Relaxed structures: Pa-3 MgSe2(100) on Fm-3m PbTe(100)

1 cell of MgSe2(100) on 2 of PbTe(100), with [001] along [001]; the film is strained by +1.0% and +1.0% in the plane and −0.4% along its normal. The learned potential PET-MAD placed the film on the substrate, for up to three pairs of terminations. DFT then relaxed up to 6 Å on each side of the interface, with the rest of the substrate held and the rest of the film rigid, and the same atoms of each slab alone.

The strained slab of Pa-3 MgSe2(100) alone (12 Mg and 24 Se atoms), relaxed in r2SCAN+rVV10:
36
Lattice="4.6017 4.6017 0 -4.6017 4.6017 0 0 0 30.72" pbc="T T F"
Se -0.227 0.801 6.611
Se 0.805 4.377 6.612
Mg 1.94 2.112 7.519
Mg 2.112 6.545 7.521
Se -1.222 4.361 7.895
Se -0.24 7.982 7.897
Se 0.995 1.992 9.934
Se 1.988 5.598 9.938
Mg -0.347 4.311 10.512
Mg -0.296 8.869 10.515
Se -1.621 6.604 11.25
Se -2.606 2.983 11.251
Se -0.313 0.668 13.067
Se 0.662 4.287 13.063
Mg 1.983 1.989 13.746
Mg 1.981 6.593 13.746
Se -1.293 4.292 14.424
Se -0.322 7.915 14.425
Se 1.008 1.991 16.272
Se 1.979 5.615 16.274
Mg -0.317 4.292 16.951
Mg 4.286 4.292 16.952
Se -2.614 2.97 17.633
Se -1.639 6.592 17.634
Se -0.313 0.668 19.481
Se 0.662 4.287 19.477
Mg 1.945 1.997 20.201
Mg 1.992 6.553 20.197
Se -1.326 4.28 20.785
Se -0.324 7.879 20.781
Se 1.067 2.043 22.823
Se 2.047 5.665 22.82
Mg -0.375 4.396 23.202
Mg -0.203 8.829 23.201
Se -2.541 3.084 24.108
Se -1.511 6.661 24.109
